Relaxed point defects in CuSbS2 (Pnma)

Each is one defect in a periodic cell, named by the atoms that it adds and removes. Nearby atoms may have rearranged, and its site needn't be the most stable one. Unless it was free, the lattice is the bulk crystal's, which may come from another functional.

Cu in place of one Sb atom (Cu17S32Sb15, charge -2), loosely relaxed in r2SCAN+rVV10:
64
Lattice="6.0455 -7.5446 0 6.0455 7.5446 0 0 0 14.4093" pbc="T T T"
Sb 4.632 -0.897 0.797
Sb 4.631 2.788 0.799
Sb 4.693 -4.709 0.93
Sb 10.74 -0.947 0.93
S 8.307 -4.696 1.398
S 2.261 -0.954 1.393
S 8.344 -0.935 1.453
S 8.342 2.83 1.456
Cu 1.548 0.946 2.402
Cu 7.592 -2.834 2.494
S 5.295 0.944 2.515
Cu 7.578 0.947 2.494
Cu 7.595 4.735 2.496
S 5.323 -6.601 2.571
S 5.305 -2.837 2.553
S 5.306 4.727 2.553
S 2.264 0.945 4.606
S 2.279 -2.83 4.656
Cu 4.563 -2.829 4.699
S 8.327 -2.823 4.655
Cu 4.55 0.938 4.673
S 8.319 0.946 4.651
Cu 10.603 0.947 4.707
Cu 4.566 4.722 4.699
S 5.299 -4.713 5.813
S 5.296 -0.937 5.792
S 5.293 2.821 5.786
S 5.299 6.604 5.814
Sb 7.712 -4.721 6.297
Sb 1.666 -0.932 6.299
Sb 7.698 -0.941 6.311
Sb 7.693 2.831 6.31
Sb 4.386 -2.817 8.128
Sb 4.362 0.945 8.135
Sb 10.451 0.941 8.102
Sb 4.386 4.705 8.132
S 6.8 -2.84 8.608
S 0.758 0.942 8.632
S 6.773 0.941 8.623
S 6.799 4.723 8.605
Cu 7.524 -0.948 9.706
Cu 7.526 2.83 9.701
Cu 7.521 -4.711 9.77
Cu 1.462 -0.955 9.774
S 3.751 -0.935 9.795
S 9.803 -0.941 9.761
S 3.764 2.823 9.806
S 9.803 2.828 9.751
S 6.724 -4.77 11.898
Cu 4.452 -4.708 11.922
S 6.82 -0.983 11.862
Cu 10.508 -0.96 11.932
Cu 4.547 -0.911 11.931
Cu 4.57 2.788 11.941
S 6.839 2.869 11.862
S 6.731 6.653 11.905
Cu 1.782 0.943 12.509
S 3.753 -2.799 12.98
S 9.792 0.94 12.988
S 3.756 4.676 12.98
S 3.868 0.942 13.154
Sb 7.378 -2.98 13.469
Sb 7.396 0.941 13.466
Sb 7.379 4.862 13.474

Cu in place of one Sb atom (Cu17S32Sb15, charge -1, atomic moments summing to 0.9 μB), loosely relaxed in r2SCAN+rVV10:
64
Lattice="6.0455 -7.5446 0 6.0455 7.5446 0 0 0 14.4093" pbc="T T T"
Sb 4.621 -0.907 0.824
Sb 4.618 2.795 0.826
Sb 4.681 -4.712 0.928
Sb 10.727 -0.943 0.93
S 8.291 -4.704 1.404
S 2.248 -0.953 1.395
S 8.33 -0.937 1.452
S 8.33 2.831 1.454
Cu 1.534 0.939 2.415
Cu 7.59 -2.836 2.503
S 5.294 0.943 2.527
Cu 7.575 0.948 2.501
Cu 7.596 4.735 2.506
S 5.312 -6.6 2.574
S 5.305 -2.832 2.555
S 5.309 4.722 2.555
S 2.265 0.944 4.609
S 2.281 -2.829 4.657
Cu 4.561 -2.828 4.701
S 8.328 -2.824 4.653
Cu 4.547 0.936 4.681
S 8.32 0.946 4.654
Cu 10.601 0.946 4.714
Cu 4.564 4.721 4.7
S 5.301 -4.711 5.803
S 5.298 -0.939 5.789
S 5.295 2.821 5.781
S 5.302 6.602 5.804
Sb 7.711 -4.721 6.294
Sb 1.666 -0.931 6.296
Sb 7.698 -0.94 6.31
Sb 7.694 2.83 6.309
Sb 4.395 -2.818 8.124
Sb 4.376 0.944 8.138
Sb 10.45 0.943 8.111
Sb 4.394 4.707 8.125
S 6.802 -6.598 8.635
S 6.805 -2.833 8.606
S 6.786 0.944 8.628
S 6.803 4.719 8.602
Cu 7.537 -0.947 9.709
Cu 7.538 2.834 9.707
Cu 7.528 -4.703 9.759
Cu 1.463 -0.956 9.761
S 3.75 -0.938 9.786
S 9.814 -0.944 9.762
S 3.767 2.826 9.791
S 9.814 2.832 9.754
Cu 4.472 -4.707 11.918
S 6.745 -4.744 11.891
S 6.814 -0.974 11.858
Cu 10.522 -0.965 11.928
Cu 4.545 -0.892 11.92
Cu 4.56 2.764 11.926
S 6.826 2.86 11.859
S 6.748 6.632 11.899
Cu 1.75 0.946 12.51
S 3.766 -2.793 12.967
S 9.797 0.94 12.975
S 3.766 4.667 12.968
S 3.844 0.94 13.138
Sb 7.384 -2.957 13.486
Sb 7.395 0.942 13.473
Sb 7.386 4.84 13.486

Sb in place of one S atom (Cu16S31Sb17, charge -1), loosely relaxed in r2SCAN+rVV10:
64
Lattice="6.0455 -7.5446 0 6.0455 7.5446 0 0 0 14.4093" pbc="T T T"
Sb 4.657 -4.712 0.892
Sb 4.682 -0.964 0.86
Sb 10.699 -0.945 0.891
Sb 4.689 2.851 0.858
S 8.311 -4.648 1.307
S 2.258 -1.012 1.315
S 8.306 -0.942 1.413
S 8.309 2.835 1.407
Cu 1.436 0.948 2.15
Cu 7.577 -2.825 2.506
S 5.348 0.943 2.469
S 11.3 0.944 2.524
Cu 7.618 0.953 2.519
Cu 7.568 4.708 2.513
S 5.3 -2.83 2.551
S 5.292 4.717 2.551
Sb 2.394 0.942 4.462
S 2.311 -2.849 4.635
S 8.353 -2.815 4.635
Cu 4.587 -2.823 4.718
Cu 4.884 0.94 4.695
S 8.354 0.943 4.686
Cu 10.655 0.946 4.723
Cu 4.582 4.715 4.719
S 5.385 -0.96 5.796
S 5.382 2.844 5.791
S 5.26 -4.701 5.865
S 11.307 -0.955 5.863
Sb 7.718 -4.664 6.324
Sb 1.673 -1 6.324
Sb 7.782 -0.985 6.324
Sb 7.776 2.868 6.321
Sb 4.398 0.939 8.073
Sb 10.445 0.937 8.078
Sb 4.373 -2.821 8.163
Sb 4.372 4.697 8.158
S 6.782 -6.606 8.629
S 6.805 0.939 8.584
S 6.733 -2.78 8.772
S 6.73 4.66 8.766
Cu 7.505 -4.721 9.695
Cu 1.462 -0.95 9.69
Cu 7.535 -0.887 9.739
Cu 7.518 2.766 9.741
S 3.737 -0.898 9.781
S 9.804 -0.933 9.769
S 3.735 2.779 9.779
S 9.791 2.807 9.768
S 6.776 6.594 11.847
Cu 4.496 -4.728 11.91
S 6.773 -4.712 11.851
Cu 4.5 -0.94 11.916
S 6.78 -0.92 11.872
Cu 10.545 -0.944 11.913
Cu 4.497 2.813 11.913
S 6.777 2.806 11.876
S 3.758 -2.841 12.984
S 9.802 -2.828 12.984
S 3.744 0.938 13.026
S 9.802 0.938 13.013
Sb 7.402 -2.839 13.528
Sb 1.316 0.939 13.472
Sb 7.389 0.941 13.529
Sb 7.404 4.726 13.528

Sb in place of one Cu atom (Cu15S32Sb17, charge +2), loosely relaxed in r2SCAN+rVV10:
64
Lattice="6.0455 -7.5446 0 6.0455 7.5446 0 0 0 14.4093" pbc="T T T"
Sb 4.639 -4.645 0.791
Sb 10.689 -0.991 0.798
Sb 4.747 2.877 0.849
Sb 4.743 -0.955 0.867
S 8.329 -4.414 1.186
S 2.281 -1.202 1.241
S 8.31 -0.896 1.392
S 8.308 2.811 1.399
S 5.279 -2.822 2.527
Cu 7.561 -2.728 2.542
Cu 7.488 0.956 2.48
S 5.29 4.726 2.53
S 5.323 -6.6 2.56
Sb 1.842 0.969 2.59
S 5.186 0.96 2.573
Cu 7.571 4.635 2.574
S 8.371 0.937 4.574
S 8.331 -2.866 4.662
S 2.29 -2.816 4.69
Cu 4.567 -2.828 4.703
Cu 10.659 0.941 4.704
Cu 4.565 4.718 4.701
Cu 4.618 0.937 4.79
S 2.359 0.914 5.134
S 5.29 -4.705 5.828
S 5.348 -0.969 5.784
S 5.342 2.847 5.78
S 5.287 6.588 5.836
Sb 7.757 -0.929 6.24
Sb 7.751 2.784 6.254
Sb 7.635 -4.579 6.551
Sb 1.586 -1.113 6.566
Sb 4.351 -2.827 8.116
Sb 4.41 0.936 8.122
Sb 10.407 0.937 8.082
Sb 4.355 4.696 8.117
S 6.771 -6.602 8.618
S 6.764 -2.82 8.637
S 6.811 0.939 8.577
S 6.762 4.693 8.656
Cu 7.551 -0.925 9.65
Cu 7.527 -4.72 9.697
Cu 1.48 -0.943 9.696
S 9.814 -0.948 9.741
Cu 7.539 2.792 9.673
S 9.803 2.824 9.744
S 3.751 -0.95 9.774
S 3.753 2.819 9.774
S 6.774 -4.696 11.826
S 6.779 -0.912 11.776
S 6.774 2.816 11.797
S 6.784 6.596 11.828
Cu 4.5 -4.72 11.881
Cu 4.508 -0.95 11.912
Cu 10.558 -0.931 11.877
Cu 4.501 2.828 11.917
S 3.784 -2.855 13.001
S 9.828 -2.795 12.975
S 3.76 0.938 13.002
S 9.814 0.945 12.978
Sb 7.392 -2.765 13.435
Sb 7.401 0.943 13.446
Sb 1.335 0.952 13.393
Sb 7.39 4.669 13.444

Sb in place of one Cu atom (Cu15S32Sb17, charge +1, atomic moments summing to 0.6 μB), relaxed in r2SCAN+rVV10:
64
Lattice="6.0455 -7.5446 0 6.0455 7.5446 0 0 0 14.4093" pbc="T T T"
Sb 4.686 -4.627 0.785
Sb 10.731 -1.003 0.792
Sb 4.778 -0.94 0.839
Sb 4.78 2.857 0.83
S 8.256 -4.445 1.162
S 2.214 -1.173 1.191
S 8.294 -0.9 1.362
S 8.294 2.813 1.358
S 5.273 -2.8 2.524
Cu 7.557 -2.727 2.526
Cu 7.497 0.96 2.468
Cu 7.561 4.639 2.526
S 5.278 4.707 2.524
S 5.358 -6.596 2.562
Sb 1.843 0.965 2.567
S 5.202 0.956 2.577
S 8.325 -2.865 4.648
S 8.379 0.939 4.563
S 2.279 -2.811 4.652
Cu 4.557 -2.829 4.699
Cu 10.668 0.939 4.702
Cu 4.558 4.715 4.698
Cu 4.607 0.939 4.795
S 2.351 0.921 5.17
S 5.283 -4.703 5.838
S 5.341 -0.968 5.786
S 5.339 2.848 5.784
S 5.283 6.583 5.845
Sb 7.752 -0.929 6.226
Sb 7.749 2.797 6.232
Sb 7.636 -4.576 6.549
Sb 1.59 -1.113 6.557
Sb 4.357 -2.824 8.124
Sb 4.422 0.938 8.13
Sb 10.415 0.936 8.096
Sb 4.363 4.694 8.127
S 6.779 -6.603 8.617
S 6.768 -2.813 8.642
S 6.827 0.938 8.562
S 6.769 4.685 8.659
Cu 7.535 -4.718 9.697
Cu 1.485 -0.945 9.699
Cu 7.556 -0.92 9.657
Cu 7.552 2.784 9.677
S 9.817 -0.952 9.753
S 3.754 -0.946 9.779
S 3.757 2.819 9.783
S 9.813 2.827 9.756
S 6.78 -4.688 11.823
S 6.781 -0.9 11.778
S 6.779 2.799 11.795
S 6.784 6.583 11.827
Cu 4.503 -4.721 11.9
Cu 4.508 -0.955 11.922
Cu 10.553 -0.939 11.897
Cu 4.506 2.834 11.928
S 3.786 -2.857 13.029
S 9.832 -2.799 13.016
S 3.757 0.939 13.001
S 9.822 0.942 12.996
Sb 1.309 0.951 13.396
Sb 7.362 -2.749 13.479
Sb 7.384 0.943 13.491
Sb 7.361 4.645 13.486
